Relaxed structures: Pnnm CuSe2(010) on Pnma Rb2ZnCl4(010)

6 cells of CuSe2(010) on 1 of Rb2ZnCl4(010), with [102] along [100]; the film is strained by +4.5% and −1.0% in the plane and −2.0% along its normal. The learned potential PET-MAD placed the film on the substrate, for up to three pairs of terminations. DFT then relaxed up to 6 Å on each side of the interface, with the rest of the substrate held and the rest of the film rigid, and the same atoms of each slab alone.

The strained slab of Pnnm CuSe2(010) alone (24 Cu and 48 Se atoms), relaxed in r2SCAN+rVV10:
72
Lattice="9.216 0 0 0 12.5919 0 0 0 24" pbc="T T F"
Se 8.024 1.164 6.709
Se 4.951 3.263 6.709
Se 1.879 5.361 6.71
Se 8.023 7.46 6.709
Se 4.951 9.559 6.709
Se 1.879 11.658 6.709
Cu 1.167 1.256 7.588
Cu 7.31 3.353 7.588
Cu 4.239 5.453 7.588
Cu 1.166 7.552 7.588
Cu 7.311 9.651 7.588
Cu 4.238 11.748 7.588
Se 3.73 1.612 7.921
Se 0.659 3.711 7.923
Se 6.803 5.809 7.922
Se 3.731 7.908 7.922
Se 0.659 10.007 7.922
Se 6.803 12.105 7.922
Se 0.588 0.48 9.841
Se 6.732 2.579 9.84
Se 3.66 4.678 9.841
Se 0.588 6.777 9.841
Se 6.732 8.875 9.841
Se 3.661 10.974 9.841
Cu 7.301 0.2 10.447
Cu 4.229 2.298 10.447
Cu 1.157 4.397 10.446
Cu 7.301 6.495 10.447
Cu 4.229 8.594 10.447
Cu 1.158 10.693 10.447
Se 1.733 2.038 11.16
Se 7.877 4.136 11.16
Se 4.806 6.235 11.16
Se 1.734 8.334 11.16
Se 7.877 10.432 11.16
Se 4.805 12.531 11.16
Se 7.881 0.986 12.828
Se 4.809 3.085 12.828
Se 1.737 5.184 12.828
Se 7.881 7.282 12.828
Se 4.809 9.381 12.828
Se 1.737 11.479 12.828
Cu 1.165 1.26 13.568
Cu 7.309 3.358 13.568
Cu 4.237 5.457 13.568
Cu 1.165 7.555 13.568
Cu 7.309 9.654 13.568
Cu 4.237 11.753 13.568
Se 3.669 1.542 14.172
Se 0.597 3.641 14.172
Se 6.741 5.74 14.172
Se 3.669 7.838 14.172
Se 0.597 9.937 14.172
Se 6.741 12.036 14.172
Se 0.675 0.572 16.07
Se 6.819 2.671 16.07
Se 3.747 4.769 16.07
Se 0.675 6.868 16.07
Se 6.819 8.966 16.07
Se 3.747 11.065 16.07
Cu 7.31 0.197 16.405
Cu 4.238 2.296 16.405
Cu 1.166 4.394 16.405
Cu 7.31 6.493 16.405
Cu 4.238 8.592 16.405
Cu 1.166 10.69 16.405
Se 4.942 0.102 17.314
Se 1.87 2.2 17.314
Se 8.014 4.299 17.314
Se 4.942 6.398 17.314
Se 1.87 8.496 17.314
Se 8.014 10.595 17.314
